Relaxed point defects in Cu2CdSnTe4 (I-42m)

Each is one defect in a periodic cell, named by the atoms that it adds and removes. Nearby atoms may have rearranged, and its site needn't be the most stable one. Unless it was free, the lattice is the bulk crystal's, which may come from another functional.

Sn in place of one Cd atom (Cd5Cu12Sn7Te24, charge +2), loosely relaxed in r2SCAN+rVV10:
48
Lattice="3.109 -9.327 -6.1489 3.109 9.327 -6.1489 9.327 -3.109 6.1489" pbc="T T T"
Cu 6.198 -3.077 -9.225
Cu 9.275 -0.005 -9.206
Cu 6.182 3.112 -9.231
Te 4.664 -4.693 -7.929
Te 7.742 -1.551 -7.858
Te 4.691 1.522 -7.889
Sn 6.286 -6.187 -6.226
Cd 3.131 -3.115 -6.159
Cd 3.132 3.097 -6.153
Cd 9.337 -3.133 -6.139
Sn 6.222 0.006 -6.122
Sn 12.394 0.014 -6.09
Sn 6.282 6.146 -6.087
Sn 3.121 9.308 -6.144
Te 4.674 -7.73 -4.414
Te 7.729 -4.673 -4.38
Te 13.957 -4.66 -4.39
Te 4.656 -1.54 -4.396
Te 10.859 -1.539 -4.373
Te 7.754 1.572 -4.399
Te 4.653 4.683 -4.375
Cu 9.294 -6.209 -3.087
Cu 6.211 -3.081 -3.066
Cu 12.42 -3.089 -3.062
Cu 3.083 0.019 -3.091
Cu 9.293 0.028 -3.077
Cu 6.21 3.127 -3.061
Te 7.792 -7.812 -1.77
Te 4.657 -4.657 -1.777
Te 10.875 -4.684 -1.769
Te 7.802 -1.578 -1.755
Te 4.673 1.533 -1.763
Te 10.891 1.549 -1.762
Te 10.863 -10.891 -1.741
Te 1.594 -1.587 -1.743
Te 7.799 4.641 -1.74
Cd 6.224 -6.236 -0.012
Sn 9.358 -3.109 -0.031
Cd 6.253 -0.024 -0.002
Sn 9.321 3.047 -0.046
Te 7.791 -4.637 1.702
Te 10.865 -1.561 1.73
Te 10.866 -7.758 1.752
Te 4.653 -1.541 1.771
Te 7.778 1.577 1.769
Cu 6.213 -3.125 3.045
Cu 9.302 -6.182 3.07
Cu 9.312 -0.023 3.059

Cd in place of one Cu atom (Cd13Cu23Sn12Te48, charge +1), relaxed in r2SCAN+rVV10:
96
Lattice="-9.327 -9.327 -6.1489 9.327 -9.327 -6.1489 6.218 -6.218 12.2978" pbc="T T T"
Te 1.705 -17.234 -10.698
Cd 0.004 -15.544 -9.228
Te 1.701 -13.85 -7.756
Sn 6.222 -12.449 -6.168
Cd 3.176 -15.607 -6.072
Sn -0.027 -12.389 -6.098
Cd 3.098 -9.342 -6.137
Te 4.671 -20.182 -4.406
Te 1.521 -17.107 -4.374
Te -1.538 -13.977 -4.38
Te 4.697 -13.953 -4.384
Te -4.652 -10.918 -4.412
Te 1.532 -10.875 -4.368
Te 7.764 -10.918 -4.42
Te -1.547 -7.754 -4.404
Te 4.667 -7.764 -4.397
Cu 3.105 -18.65 -3.071
Cu 6.239 -15.544 -3.097
Cu -3.11 -12.443 -3.054
Cu 3.1 -12.437 -3.067
Cu 9.325 -12.44 -3.065
Cu 6.174 -9.393 -3.135
Cu -3.109 -6.216 -3.067
Cu 3.101 -6.218 -3.071
Cu -0.021 -15.536 -3.035
Cu -6.159 -9.381 -3.024
Cu -0.025 -9.304 -3.046
Te 4.665 -23.294 -1.779
Te 4.648 -17.063 -1.782
Te -1.556 -4.648 -1.761
Te 1.57 -14.007 -1.743
Te 7.795 -14.013 -1.748
Te -1.565 -10.874 -1.742
Te 4.635 -10.885 -1.741
Te 10.88 -10.889 -1.75
Te -4.631 -7.79 -1.738
Te 1.569 -7.78 -1.742
Te 4.641 -4.652 -1.745
Te 7.647 -7.923 -1.611
Cd 6.271 -18.592 -0.07
Sn 3.119 -15.544 -0.005
Sn 9.346 -15.533 0.002
Cd 6.226 -12.45 -0.012
Cd 0.008 -12.436 0.001
Sn 9.37 -9.388 0.047
Sn -3.093 -9.338 0.005
Sn 3.106 -9.324 0.004
Cd 0.003 -6.211 -0.002
Sn 3.101 -3.112 0.006
Cd 6.151 -6.181 0.071
Te 4.515 -20.077 1.603
Te 1.544 -17.057 1.732
Te 7.791 -17.066 1.739
Te -1.572 -14.003 1.734
Te 4.66 -14.01 1.738
Te 1.571 -10.866 1.744
Te -1.554 -7.788 1.736
Te 10.865 -13.988 1.752
Te 7.768 -10.88 1.755
Te 4.614 -7.79 1.782
Te 1.561 -4.646 1.752
Cu 9.385 -18.584 3.034
Cu -3.104 -12.429 3.04
Cu 3.048 -18.59 3.118
Cu -0.01 -15.527 3.075
Cu 6.216 -15.54 3.081
Cu 12.438 -15.531 3.061
Cu 3.125 -12.436 3.052
Cu 9.312 -12.428 3.082
Cu 0.004 -9.324 3.075
Cu 6.211 -9.327 3.082
Cu 3.079 -6.201 3.107
Te 4.678 -17.103 4.4
Te 10.923 -17.076 4.413
Te 1.564 -13.979 4.374
Te 7.768 -13.989 4.404
Te -1.539 -10.9 4.374
Te 4.679 -10.905 4.4
Te 10.886 -10.89 4.386
Te 1.539 -7.767 4.412
Te 7.75 -7.767 4.407
Te 4.676 -4.682 4.407
Cd 3.109 -15.539 6.148
Sn 6.219 -12.451 6.142
Sn 12.39 -12.484 6.096
Sn 0.06 -12.401 6.095
Cd 3.126 -9.326 6.145
Cd 9.325 -9.335 6.149
Sn 6.215 -6.225 6.151
Cd 3.123 -3.122 6.156
Te 1.554 -10.888 7.898
Te 7.758 -10.909 7.881
Te 4.679 -7.758 7.898
Cu 6.229 -9.335 9.199
Te 7.803 -7.808 10.519
Cd 6.171 -6.287 12.223
